Relaxed structures from a DFT study of interstitial C near the interface of SiO2 on the polar faces of 4H-SiC

They can include metastable forms and reference structures, such as a clean host or a free molecule. Learned potentials proposed many of the starting structures, and made any amorphous part.

A periodic cell (C92H8O63Si120, charge +2), relaxed in HSE06:
283
Lattice="11.0972 0 0 -0.4268 11.089 0 -0.8096 0.6209 25.9901" pbc="T T T"
C 4.056 4.642 0.534
C 4.925 1.645 0.673
C 0.966 5.306 0.744
C 6.152 6.869 0.727
C 3.165 7.63 0.653
C 8.273 9.031 0.734
C 10.845 0.117 0.792
C 7.959 1.05 0.754
C 1.883 2.387 0.786
C 10.011 3.056 0.814
C 7.029 3.895 0.802
C 9.179 6.069 0.833
C 0.178 8.293 0.83
C 5.3 9.822 0.812
C 2.312 10.564 0.784
Si 2.747 5.858 1.196
Si 3.621 2.906 1.262
Si 5.735 5.134 1.318
Si 7.03 10.33 1.296
Si 1.455 0.667 1.404
Si 6.593 2.18 1.371
Si 0.604 3.584 1.408
Si 8.733 4.322 1.417
Si 7.851 7.322 1.376
Si 4.873 8.09 1.358
Si 1.89 8.822 1.367
Si 9.979 9.502 1.404
Si 4.029 11.048 1.383
Si 9.628 1.369 1.522
Si -0.23 6.587 1.459
C 2.748 5.845 3.147
C 3.618 2.902 3.185
C 5.728 5.113 3.217
C 4.877 8.073 3.24
C 7.034 10.314 3.215
C 1.467 0.671 3.281
C 6.593 2.153 3.257
C 0.617 3.612 3.285
C 8.734 4.357 3.288
C -0.224 6.572 3.312
C 7.875 7.319 3.257
C 1.904 8.806 3.252
C 9.998 9.523 3.283
C 4.034 11.039 3.26
C 9.601 1.391 3.356
Si 2.338 4.127 3.838
Si 4.447 6.341 3.838
Si 6.17 0.432 3.875
Si 3.184 1.181 3.869
Si 0.21 1.898 3.937
Si 8.297 2.634 3.908
Si 5.309 3.388 3.857
Si 10.444 4.845 3.91
Si 7.437 5.595 3.872
Si 1.495 7.073 3.865
Si 9.581 7.805 3.903
Si 6.592 8.572 3.85
Si 3.605 9.309 3.877
Si 0.619 10.028 3.893
Si 8.726 10.754 3.916
C 4.456 6.34 5.744
C 6.172 0.42 5.769
C 3.186 1.172 5.77
C 0.203 1.897 5.813
C 8.299 2.632 5.792
C 5.315 3.38 5.759
C 2.341 4.123 5.753
C 10.443 4.848 5.792
C 7.444 5.594 5.767
C 1.493 7.072 5.762
C 9.587 7.806 5.786
C 6.595 8.564 5.752
C 3.609 9.304 5.771
C 0.625 10.029 5.786
C 8.729 10.758 5.799
Si 1.486 0.666 6.405
Si 9.584 1.399 6.401
Si 6.588 2.14 6.388
Si 3.615 2.889 6.388
Si 0.638 3.625 6.397
Si 8.73 4.36 6.386
Si 5.733 5.106 6.368
Si 2.762 5.842 6.384
Si -0.216 6.577 6.381
Si 7.87 7.325 6.37
Si 4.886 8.067 6.368
Si 1.909 8.796 6.391
Si 10.017 9.531 6.401
Si 7.018 10.28 6.396
Si 4.039 11.027 6.391
C 1.488 0.665 8.296
C 9.586 1.399 8.285
C 6.589 2.132 8.28
C 3.619 2.878 8.289
C 0.641 3.622 8.288
C 8.735 4.357 8.274
C 5.733 5.104 8.264
C 2.759 5.839 8.283
C -0.213 6.576 8.267
C 7.873 7.328 8.257
C 4.888 8.065 8.265
C 1.91 8.792 8.286
C 10.023 9.533 8.287
C 7.02 10.283 8.289
C 4.042 11.022 8.292
Si 9.168 6.099 8.847
Si 7.881 0.918 8.915
Si 4.892 1.65 8.94
Si 1.919 2.392 8.92
Si 10.031 3.118 8.887
Si 7.011 3.857 8.857
Si 4.028 4.601 8.898
Si 1.056 5.344 8.913
Si 6.164 6.835 8.868
Si 3.191 7.563 8.907
Si 0.204 8.294 8.905
Si 8.308 9.054 8.882
Si 5.314 9.784 8.909
Si 2.34 10.517 8.909
Si -0.651 11.262 8.903
C 7.005 3.853 10.736
C 9.163 6.103 10.722
C 7.891 0.923 10.826
C 1.925 2.393 10.825
C 10.035 3.114 10.786
C 4.019 4.597 10.808
C 1.055 5.334 10.824
C 6.164 6.835 10.768
C 3.197 7.56 10.816
C 0.202 8.277 10.806
C 8.313 9.066 10.778
C 5.32 9.782 10.815
C 2.343 10.51 10.8
C -0.647 11.264 10.794
C 4.9 1.647 10.883
Si 8.726 4.364 11.231
Si 5.732 5.093 11.309
Si 7.886 7.34 11.306
Si 1.494 0.658 11.395
Si 9.607 1.398 11.444
Si 0.635 3.607 11.448
Si 2.759 5.842 11.441
Si -0.243 6.544 11.419
Si 4.896 8.068 11.439
Si 1.908 8.79 11.417
Si 10.034 9.536 11.388
Si 7.026 10.284 11.416
Si 6.627 2.153 11.464
Si 3.613 2.888 11.494
Si 4.033 10.989 11.469
C 8.691 4.388 13.062
C 5.743 5.099 13.213
C 7.886 7.341 13.229
C 1.514 0.646 13.25
C -0.274 6.486 13.343
C 1.892 8.78 13.297
C 10.036 9.526 13.264
C 7.033 10.285 13.303
C 9.634 1.4 13.383
C 6.672 2.167 13.422
C 0.621 3.583 13.364
Si 7.456 5.611 13.418
C 2.774 5.85 13.352
C 4.911 8.063 13.382
C 4.04 10.967 13.395
C 3.623 2.913 13.474
Si 9.613 7.79 13.842
Si 6.184 0.413 13.938
Si 10.313 4.706 13.928
Si 4.507 6.328 13.889
Si 1.429 7.065 13.906
Si 6.632 8.565 13.928
Si 0.639 10.027 13.883
Si 8.752 10.745 13.904
Si 3.189 1.128 13.951
Si 0.274 1.834 13.969
Si 8.458 2.763 13.957
Si 5.39 3.406 13.954
Si 2.275 4.173 14.027
Si 3.558 9.212 14.037
C 9.38 3.777 15.376
H 1.286 7.142 15.354
O 4.783 6.189 15.517
O 9.485 7.893 15.468
O 0.699 10.186 15.531
O 8.728 10.485 15.537
O 6.101 0.376 15.562
O 3.004 0.987 15.582
O 0.492 1.628 15.613
O 5.644 3.705 15.575
O 2.01 4.458 15.649
O 6.959 8.552 15.555
O 3.363 8.916 15.668
H 8.654 4.472 15.816
Si 8.452 8.982 16.097
Si 1.569 0.525 16.197
H 9.921 3.287 16.181
Si 5.193 4.966 16.48
Si 6.135 0.617 17.119
Si 2.419 5.104 17.079
O 2.445 6.716 17.088
Si 3.076 8.213 17.118
O 7.309 1.703 17.443
O 3.919 4.539 17.368
O 4.779 1.343 17.689
O 6.25 5.365 17.652
O 8.687 8.932 17.667
O 4.512 8.089 17.85
O 1.279 11.489 17.812
O 5.991 10.316 17.874
C 10.349 1.655 18.028
O 9.93 0.616 18.098
O 2.101 9.079 18.081
O 1.57 4.557 18.34
O 8.48 3.827 18.552
O 8.943 6.497 18.727
Si 5.539 8.988 18.691
Si 7.551 2.545 18.769
Si 8.377 8.009 18.939
Si 1.519 10.319 18.943
Si 4.612 2.11 19.09
O 5.945 3.233 19.125
O 6.766 8.02 19.088
Si 5.934 4.999 19.212
O 3.23 2.807 19.396
Si 8.692 5.131 19.532
Si 1.974 3.793 19.715
O 0.122 10.045 19.696
H 4.68 5.428 19.802
O 7.959 1.596 19.956
O 4.855 9.494 20.046
O 2.572 10.724 20.132
O 5.088 1.119 20.236
O 0.668 3.001 20.246
O 7.19 5.272 20.18
O 9.069 8.624 20.235
O 9.836 4.802 20.584
Si 4.102 10.748 20.702
Si -1.002 9.721 20.82
O 2.463 4.788 20.905
O 9.2 11.015 21.215
Si -0.436 3.591 21.303
Si 8.654 1.201 21.377
O 9.607 2.462 21.725
O 1.026 6.766 21.787
O -0.294 9.06 22.106
Si 1.658 5.339 22.219
O 4.55 10.73 22.242
O 7.383 0.972 22.346
O 0.44 4.268 22.489
Si 0.16 7.683 22.808
O 9.951 6.807 23.237
Si 5.626 11.556 23.158
O 2.531 5.579 23.546
O 5.208 1.608 23.874
O 8.84 4.46 24.128
O 1.117 7.966 24.078
O 4.048 3.716 24.23
O 9.752 2.032 24.34
O 5.076 5.996 24.343
O 3.924 8.182 24.296
O 6.667 8.258 24.308
O 2.608 1.587 24.392
O 2.388 10.13 24.362
O 8.689 10.393 24.36
O 6.135 10.652 24.368
O -0.011 11.242 24.364
Si 9.58 5.883 24.511
Si 3.67 5.197 24.646
Si 4.046 2.229 24.788
Si 2.435 8.577 24.799
Si 5.312 7.521 24.852
Si 7.308 9.674 24.878
Si 1.489 11.324 24.935
Si 9.624 11.632 24.925
Si 8.798 3.125 25.083
O -0.104 5.686 25.32
O 7.45 2.142 25.368
O 8.533 6.757 25.389
H 0.994 3.016 25.682
H 6.254 4.507 25.698
H -0.651 8.87 25.727
H 4.456 10.449 25.711

A periodic cell (C92H8O63Si120, charge +1, net moment 1 μB), relaxed in HSE06:
283
Lattice="11.0972 0 0 -0.4268 11.089 0 -0.8096 0.6209 25.9901" pbc="T T T"
C 4.06 4.629 0.527
C 4.941 1.626 0.667
C 0.966 5.295 0.75
C 6.153 6.86 0.73
C 3.166 7.62 0.656
C 8.271 9.031 0.727
C 10.851 0.112 0.794
C 7.961 1.044 0.762
C 1.887 2.377 0.785
C 10.011 3.047 0.817
C 7.03 3.888 0.808
C 9.181 6.065 0.83
C 0.18 8.287 0.831
C 5.306 9.812 0.801
C 2.319 10.558 0.783
Si 2.749 5.846 1.194
Si 3.629 2.891 1.253
Si 5.734 5.127 1.32
Si 7.032 10.325 1.297
Si 1.459 0.658 1.406
Si 6.596 2.173 1.381
Si 0.605 3.574 1.412
Si 8.734 4.317 1.417
Si 7.851 7.32 1.373
Si 4.873 8.083 1.357
Si 1.893 8.816 1.368
Si 9.979 9.498 1.403
Si 4.035 11.039 1.383
Si 9.631 1.361 1.526
Si -0.229 6.581 1.461
C 2.744 5.839 3.147
C 3.616 2.894 3.182
C 5.721 5.11 3.219
C 4.871 8.071 3.239
C 7.027 10.31 3.215
C 1.463 0.665 3.285
C 6.588 2.149 3.264
C 0.613 3.605 3.289
C 8.729 4.355 3.288
C -0.228 6.569 3.314
C 7.869 7.318 3.256
C 1.899 8.803 3.256
C 9.993 9.519 3.283
C 4.03 11.033 3.263
C 9.596 1.385 3.359
Si 2.336 4.122 3.839
Si 4.44 6.339 3.842
Si 6.163 0.426 3.882
Si 3.179 1.176 3.875
Si 0.204 1.892 3.942
Si 8.291 2.631 3.911
Si 5.302 3.385 3.863
Si 10.438 4.841 3.912
Si 7.43 5.593 3.873
Si 1.49 7.069 3.87
Si 9.574 7.802 3.908
Si 6.584 8.57 3.854
Si 3.599 9.305 3.884
Si 0.612 10.024 3.9
Si 8.718 10.748 3.92
C 4.442 6.343 5.747
C 6.158 0.415 5.775
C 3.174 1.171 5.779
C 0.191 1.895 5.817
C 8.286 2.63 5.792
C 5.301 3.38 5.764
C 2.333 4.124 5.753
C 10.432 4.848 5.792
C 7.431 5.595 5.765
C 1.483 7.072 5.767
C 9.573 7.806 5.79
C 6.578 8.564 5.754
C 3.596 9.303 5.78
C 0.61 10.028 5.796
C 8.712 10.752 5.801
Si 1.471 0.667 6.419
Si 9.567 1.393 6.401
Si 6.573 2.136 6.392
Si 3.601 2.891 6.402
Si 0.63 3.627 6.395
Si 8.716 4.36 6.387
Si 5.717 5.111 6.374
Si 2.751 5.843 6.397
Si -0.227 6.577 6.385
Si 7.852 7.327 6.376
Si 4.872 8.066 6.385
Si 1.896 8.797 6.405
Si 9.999 9.53 6.414
Si 7.002 10.276 6.411
Si 4.024 11.025 6.406
C 1.464 0.671 8.313
C 9.561 1.391 8.276
C 6.564 2.127 8.277
C 3.598 2.886 8.305
C 0.63 3.629 8.277
C 8.715 4.359 8.268
C 5.71 5.113 8.26
C 2.744 5.843 8.298
C -0.226 6.583 8.264
C 7.846 7.334 8.254
C 4.87 8.066 8.284
C 1.892 8.799 8.3
C 9.996 9.536 8.302
C 6.997 10.28 8.305
C 4.018 11.022 8.307
Si 6.974 3.859 8.847
Si 9.147 6.117 8.836
Si 7.856 0.919 8.925
Si 1.894 2.402 8.938
Si 10.024 3.108 8.859
Si 4.017 4.61 8.93
Si 1.038 5.348 8.922
Si 6.147 6.833 8.9
Si 3.173 7.567 8.93
Si 0.182 8.302 8.914
Si 8.28 9.047 8.914
Si 5.291 9.785 8.936
Si 2.315 10.525 8.933
Si -0.68 11.267 8.92
Si 4.866 1.653 8.953
C 10.032 3.096 10.725
C 6.962 3.849 10.699
C 9.142 6.124 10.686
C 7.855 0.923 10.84
C 4.016 4.611 10.84
C 1.033 5.346 10.837
C 6.145 6.833 10.799
C 3.172 7.57 10.841
C 0.174 8.297 10.808
C 8.275 9.048 10.811
C 5.286 9.787 10.845
C 2.304 10.528 10.831
C -0.689 11.276 10.819
C 4.859 1.652 10.886
C 1.887 2.41 10.853
Si 8.709 4.358 11.099
Si 1.448 0.678 11.421
Si 5.75 5.095 11.396
Si -0.28 6.564 11.406
Si 7.861 7.302 11.395
Si 1.876 8.799 11.433
Si 9.991 9.541 11.404
Si 6.998 10.28 11.45
Si 9.559 1.427 11.45
Si 6.584 2.167 11.46
Si 3.582 2.904 11.511
Si 0.582 3.627 11.457
Si 2.745 5.845 11.467
Si 4.881 8.062 11.477
Si 4.001 11.002 11.496
C 8.713 4.341 12.825
C 1.443 0.681 13.309
C 5.791 5.083 13.277
C -0.308 6.533 13.309
C 7.876 7.273 13.292
C 1.854 8.798 13.314
C 9.991 9.558 13.279
C 6.995 10.28 13.341
C 9.544 1.453 13.449
C 6.597 2.178 13.395
C 0.538 3.635 13.438
C 2.761 5.861 13.379
C 4.896 8.057 13.424
C 3.991 10.985 13.43
C 3.558 2.923 13.482
Si 7.606 5.446 13.793
Si 0.175 1.886 13.916
Si 8.32 2.895 13.888
Si 10.155 4.807 13.856
Si 4.536 6.299 13.936
Si 1.395 7.07 13.911
Si 9.569 7.811 13.856
Si 0.587 10.033 13.894
Si 8.698 10.766 13.942
Si 6.149 0.431 13.977
Si 3.14 1.157 13.979
Si 5.329 3.417 13.97
Si 6.641 8.526 13.974
Si 3.535 9.215 14.05
Si 2.234 4.201 14.057
C 8.675 4.43 15.139
H 1.234 7.138 15.36
O 9.522 7.94 15.487
O 6.059 0.432 15.597
O 2.894 1.054 15.621
O 5.497 3.622 15.601
O 4.783 6.158 15.565
O 6.975 8.56 15.605
O 0.633 10.203 15.553
O 8.719 10.508 15.574
O 1.976 4.462 15.685
O 3.297 8.956 15.674
O 0.356 1.627 15.764
Si 8.47 8.995 16.139
H 8.647 4.482 16.223
Si 1.568 0.447 16.298
Si 5.186 4.91 16.527
C -0.481 2.386 16.625
H -0.057 3.349 16.879
Si 2.407 5.135 17.108
O 2.434 6.746 17.096
Si 3.078 8.236 17.125
Si 6.205 0.727 17.158
O 7.435 1.763 17.348
O 3.882 4.574 17.422
O 10.027 1.663 17.559
O 4.87 1.441 17.74
O 6.28 5.251 17.659
O 8.746 8.943 17.707
O 4.538 8.173 17.791
O 6.066 10.395 17.886
O 1.216 11.461 17.886
O 2.087 9.083 18.089
Si 8.635 2.165 18.327
O 1.506 4.576 18.332
O 8.792 3.762 18.508
O 8.953 6.471 18.718
Si 5.574 9.049 18.652
Si 8.388 7.978 18.95
O 6.777 8.05 19.05
Si 1.482 10.268 19.006
Si 4.545 2.191 19.144
O 2.986 2.589 19.27
Si 5.887 5.002 19.253
O 5.492 3.447 19.408
Si 8.721 5.066 19.496
O 8.42 1.353 19.689
Si 1.892 3.699 19.661
H 4.848 5.902 19.74
O 0.057 9.984 19.683
O 4.846 9.524 19.995
O 7.241 5.169 20.124
O 0.521 2.991 20.164
O 2.505 10.622 20.217
O 4.954 1.127 20.274
O 9.036 8.579 20.284
O 9.811 4.846 20.652
Si 4.066 10.735 20.696
O 2.447 4.633 20.881
Si -1.001 9.644 20.863
Si 8.728 1.13 21.271
Si -0.499 3.583 21.299
O 9.286 10.942 21.379
O 9.544 2.453 21.726
O 1.064 6.66 21.78
O 7.349 0.933 22.116
O -0.218 8.967 22.095
Si 1.675 5.217 22.194
O 4.548 10.664 22.232
O 0.441 4.174 22.489
Si 0.211 7.589 22.796
Si 5.655 11.537 23.052
O 9.98 6.757 23.235
O 2.551 5.467 23.523
O 5.246 1.578 23.817
O 8.827 4.45 24.14
O 1.161 7.88 24.073
O 9.732 2.019 24.343
O 4.147 3.696 24.261
O 5.081 5.997 24.34
O 3.935 8.186 24.304
O 6.669 8.259 24.318
O 6.22 10.683 24.281
O 2.659 1.567 24.386
O 2.361 10.1 24.356
O 8.739 10.355 24.379
O 0.008 11.276 24.359
Si 9.584 5.862 24.514
Si 3.695 5.165 24.637
Si 4.108 2.194 24.767
Si 2.439 8.553 24.799
Si 5.317 7.517 24.855
Si 7.328 9.676 24.863
Si 1.506 11.323 24.931
Si 9.637 11.626 24.923
Si 8.787 3.114 25.087
O -0.104 5.659 25.33
O 7.432 2.147 25.378
O 8.546 6.755 25.386
H 0.992 3.005 25.681
H 6.25 4.495 25.704
H -0.652 8.863 25.727
H 4.467 10.444 25.698

A periodic cell (C92H8O63Si120), relaxed in HSE06:
283
Lattice="11.0972 0 0 -0.4268 11.089 0 -0.8096 0.6209 25.9901" pbc="T T T"
C 4.053 4.644 0.522
C 4.938 1.637 0.658
C 0.954 5.309 0.749
C 6.143 6.879 0.731
C 3.154 7.636 0.656
C 8.266 9.046 0.737
C 10.842 0.127 0.795
C 7.947 1.063 0.765
C 1.875 2.392 0.78
C 9.998 3.062 0.816
C 7.017 3.905 0.811
C 9.17 6.081 0.824
C 0.17 8.303 0.831
C 5.294 9.827 0.796
C 2.31 10.575 0.777
Si 3.62 2.904 1.244
Si 2.737 5.861 1.191
Si 5.722 5.145 1.322
Si 7.019 10.341 1.294
Si 1.449 0.674 1.405
Si 6.583 2.19 1.387
Si 0.592 3.588 1.411
Si 8.721 4.334 1.416
Si 7.84 7.336 1.376
Si 4.86 8.1 1.356
Si 1.881 8.833 1.367
Si 9.971 9.515 1.409
Si 4.025 11.055 1.381
Si 9.62 1.377 1.526
Si -0.241 6.598 1.459
C 2.726 5.858 3.142
C 3.599 2.912 3.175
C 5.701 5.13 3.218
C 4.852 8.09 3.237
C 7.008 10.329 3.212
C 1.447 0.683 3.282
C 6.568 2.169 3.266
C 0.595 3.623 3.285
C 8.711 4.374 3.285
C -0.247 6.588 3.31
C 7.851 7.336 3.255
C 1.881 8.823 3.253
C 9.977 9.538 3.285
C 4.012 11.051 3.259
C 9.577 1.403 3.357
Si 2.317 4.141 3.838
Si 4.42 6.36 3.842
Si 6.143 0.445 3.883
Si 3.161 1.195 3.875
Si 0.186 1.91 3.942
Si 8.272 2.65 3.911
Si 5.281 3.405 3.863
Si 10.42 4.86 3.912
Si 7.41 5.612 3.874
Si 1.471 7.089 3.87
Si 9.555 7.821 3.909
Si 6.564 8.589 3.854
Si 3.58 9.325 3.886
Si 0.594 10.043 3.903
Si 8.698 10.766 3.921
C 2.31 4.146 5.748
C 4.416 6.366 5.744
C 6.131 0.435 5.772
C 3.149 1.193 5.777
C 0.167 1.916 5.813
C 8.26 2.651 5.787
C 5.274 3.403 5.759
C 10.408 4.87 5.787
C 7.404 5.617 5.761
C 1.458 7.096 5.765
C 9.547 7.827 5.788
C 6.551 8.585 5.751
C 3.57 9.325 5.779
C 0.586 10.049 5.795
C 8.685 10.772 5.797
Si 1.446 0.688 6.423
Si 9.541 1.414 6.399
Si 6.545 2.158 6.389
Si 3.575 2.914 6.404
Si 0.605 3.649 6.395
Si 8.689 4.383 6.384
Si 5.689 5.134 6.375
Si 2.726 5.867 6.399
Si -0.253 6.601 6.386
Si 7.824 7.349 6.377
Si 4.845 8.089 6.391
Si 1.871 8.82 6.413
Si 9.973 9.551 6.417
Si 6.974 10.295 6.413
Si 3.997 11.046 6.413
C 1.434 0.694 8.31
C 9.528 1.413 8.266
C 6.528 2.15 8.266
C 3.565 2.91 8.302
C 0.601 3.654 8.269
C 8.682 4.385 8.256
C 5.676 5.139 8.256
C 2.715 5.871 8.295
C -0.257 6.611 8.259
C 7.812 7.359 8.25
C 4.836 8.09 8.287
C 1.861 8.825 8.305
C 9.965 9.56 8.298
C 6.961 10.299 8.3
C 3.982 11.044 8.31
Si 9.99 3.133 8.849
Si 6.94 3.882 8.84
Si 9.115 6.144 8.832
Si 7.818 0.94 8.915
Si 1.86 2.424 8.941
Si 3.982 4.634 8.934
Si 1.007 5.376 8.92
Si 6.113 6.859 8.905
Si 3.138 7.594 8.946
Si 0.152 8.329 8.923
Si 8.249 9.072 8.919
Si 5.254 9.809 8.948
Si 10.386 11.291 8.921
Si 4.83 1.675 8.957
Si 2.279 10.551 8.951
C 9.991 3.125 10.7
C 6.921 3.872 10.684
C 9.107 6.154 10.675
C 7.805 0.942 10.807
C 1.845 2.436 10.845
C 3.976 4.636 10.839
C 1 5.38 10.82
C 6.106 6.86 10.801
C 0.14 8.329 10.813
C 8.242 9.075 10.811
C -0.728 11.305 10.808
C 4.815 1.673 10.884
C 3.131 7.602 10.858
C 5.24 9.812 10.857
C 2.258 10.56 10.851
Si 8.672 4.385 11.082
Si 9.505 1.452 11.424
Si 6.544 2.185 11.445
Si 0.542 3.663 11.444
Si 5.712 5.117 11.393
Si -0.313 6.591 11.402
Si 7.826 7.328 11.396
Si 9.961 9.578 11.417
Si 6.958 10.305 11.447
Si 1.395 0.714 11.455
Si 3.537 2.924 11.514
Si 2.706 5.872 11.479
Si 4.841 8.087 11.499
Si 1.832 8.835 11.472
Si 3.951 11.03 11.528
C 8.669 4.375 12.8
C 1.368 0.738 13.337
C 9.469 1.479 13.343
C 5.755 5.099 13.266
C -0.346 6.564 13.295
C 7.841 7.297 13.287
C 9.961 9.598 13.289
C 6.952 10.301 13.331
C 6.552 2.194 13.366
C 0.496 3.683 13.367
C 2.723 5.887 13.393
C 1.803 8.84 13.362
C 3.512 2.944 13.47
C 4.857 8.077 13.452
C 3.93 11.019 13.477
Si 8.283 2.91 13.848
Si 10.122 4.826 13.83
Si 7.573 5.464 13.787
Si 9.539 7.844 13.839
Si 0.057 1.964 13.946
Si 5.287 3.424 13.941
Si 1.349 7.097 13.929
Si 8.659 10.812 13.92
Si 6.111 0.453 13.978
Si 3.048 1.199 14.037
Si 2.18 4.209 14.036
Si 4.507 6.308 13.951
Si 6.612 8.551 13.979
Si 0.541 10.11 13.976
Si 3.49 9.237 14.096
C 8.646 4.432 15.111
H 1.17 7.131 15.378
O -0.279 2.077 15.544
O 9.512 7.961 15.467
O 6.091 0.439 15.596
O 5.496 3.584 15.567
O 4.812 6.127 15.571
O 6.971 8.576 15.606
O 0.594 10.315 15.631
O 8.684 10.536 15.552
O 2.769 1.177 15.668
O 1.964 4.408 15.674
O 3.26 8.952 15.727
Si 8.472 9.025 16.122
H 8.639 4.457 16.195
Si 1.57 0.481 16.545
Si 5.203 4.856 16.512
C 0.21 1.774 16.815
O 2.514 6.657 17.018
Si 6.358 0.708 17.148
Si 2.432 5.057 17.087
H 0.647 2.686 17.226
Si 3.12 8.15 17.151
O 7.647 1.676 17.274
O 3.909 4.498 17.406
O 6.323 5.141 17.635
O 10.259 1.382 17.671
O 8.803 8.936 17.682
O 5.054 1.444 17.772
O 4.608 8.147 17.766
O 6.176 10.35 17.853
O 1.688 11.22 18.02
Si 8.891 2.052 18.235
O 2.125 8.777 18.265
O 9.027 3.676 18.381
O 1.56 4.545 18.353
O 9.067 6.414 18.628
Si 5.681 8.997 18.607
Si 8.479 7.911 18.887
O 6.865 7.958 18.974
Si 1.637 10.047 19.131
Si 4.625 2.131 19.171
Si 6.005 4.911 19.244
O 3.074 2.567 19.263
Si 8.883 4.972 19.365
O 5.553 3.387 19.501
O 8.476 1.381 19.657
Si 1.976 3.664 19.666
O 0.143 9.928 19.715
H 5.019 5.856 19.761
O 7.412 5.042 20.024
O 5.025 9.472 19.989
O 0.641 2.909 20.192
O 9.111 8.501 20.239
O 4.925 1.026 20.297
O 2.611 10.321 20.405
O 9.944 4.786 20.562
Si 4.175 10.605 20.738
Si -0.969 9.599 20.839
O 2.5 4.623 20.887
Si 8.778 1.117 21.222
Si -0.414 3.53 21.27
O 9.287 10.888 21.327
O 9.63 2.407 21.718
O 1.081 6.647 21.783
O 7.408 0.949 22.107
O -0.227 8.948 22.115
Si 1.705 5.204 22.184
O 4.697 10.568 22.261
O 0.483 4.152 22.483
Si 0.216 7.569 22.793
Si 5.724 11.548 23.05
O 9.981 6.736 23.224
O 2.568 5.463 23.522
O 5.241 1.573 23.764
O 8.802 4.46 24.142
O 1.157 7.864 24.08
O 9.692 2.022 24.348
O 4.188 3.708 24.269
O 5.087 6.02 24.342
O 3.923 8.201 24.307
O 6.651 8.302 24.319
O 2.336 10.105 24.348
O 6.28 10.762 24.332
O 2.674 1.578 24.378
O 8.771 10.338 24.394
O 0.007 11.326 24.353
Si 9.57 5.867 24.511
Si 3.708 5.174 24.636
Si 4.13 2.198 24.748
Si 2.424 8.561 24.798
Si 5.309 7.542 24.857
Si 7.343 9.695 24.878
Si 1.505 11.343 24.925
Si 9.634 11.639 24.925
Si 8.76 3.128 25.088
O -0.122 5.664 25.333
O 7.39 2.189 25.382
O 8.535 6.773 25.378
H 0.977 3.02 25.676
H 6.235 4.51 25.708
H -0.666 8.883 25.727
H 4.454 10.458 25.693
